Relaxed point defects in Sr3La4Cu7O21 (R3)

Each is one defect in a periodic cell, named by the atoms that it adds and removes. Nearby atoms may have rearranged, and its site needn't be the most stable one. Unless it was free, the lattice is the bulk crystal's, which may come from another functional.

One O vacancy (Cu14La8O41Sr6), relaxed in r2SCAN:
69
Lattice="7.1918 4.1522 4.4047 -7.1918 4.1522 4.4047 0 -8.3044 4.4047" pbc="T T T"
O 0.504 -2.643 3.275
O -2.112 -1.822 3.344
O 2.518 -0.9 3.347
La -0.015 -0.002 3.268
O 1.936 1.742 3.335
O -0.557 2.606 3.255
O -2.561 0.786 3.387
Cu -1.04 -2.982 4.427
Cu 3.092 0.609 4.418
Cu -2.057 2.369 4.408
O -0.508 -1.397 5.383
O -0.933 1.208 5.439
O -6.149 2.952 5.36
O -1.512 3.824 5.445
O 0.548 -6.694 5.453
Sr -2.082 -5.91 5.522
O 0.151 -4.022 5.513
La 2.061 -2.31 5.497
La -3.073 -0.634 5.535
O 4.124 -0.556 5.539
O -5.577 0.285 5.506
O 1.541 0.287 5.508
O 3.462 2.181 5.459
La 0.984 2.939 5.547
O 5.718 3.739 5.475
Sr -4.099 4.729 5.543
O 2.623 -4.936 5.64
O -2.539 -3.197 5.617
Sr 6.13 1.103 5.605
O -3.557 1.971 5.555
O 3.102 4.806 5.556
Cu 1.005 -5.312 6.627
Cu -4.118 -3.573 6.63
Cu 5.124 -1.797 6.622
Cu -0.018 -0.003 6.604
Cu -5.138 1.779 6.604
Cu 4.103 3.533 6.608
Cu -1.047 5.354 6.626
O -5.843 -3.981 7.544
O 6.058 -3.265 7.623
O 3.518 -2.158 7.62
O -1.625 -0.323 7.632
O -3.204 -4.848 7.737
Sr -1.056 -2.985 7.726
La -6.16 -1.167 7.738
O 0.95 -1.249 7.69
O -4.229 0.516 7.749
Sr 3.101 0.585 7.72
O 0.473 1.484 7.739
Sr -2.075 2.419 7.708
O 2.503 3.311 7.683
O -2.541 5.248 7.734
La 2.158 5.898 7.739
La 3.994 -4.713 7.755
O -3.703 -2.105 7.83
O 5.733 -0.419 7.817
O -0.023 4.271 7.754
O 1.504 -3.944 7.906
Cu 7.181 -4.156 8.804
Cu 2.029 -2.347 8.841
Cu -3.089 -0.586 8.846
Cu 1.015 2.985 8.831
O 2.554 -0.832 9.838
La 0.009 0.065 9.801
O -2.595 0.98 9.817
O 2.105 1.848 9.957
O -0.423 2.618 10.046
O -1.902 -1.577 10.103
O 0.544 -2.509 10.164
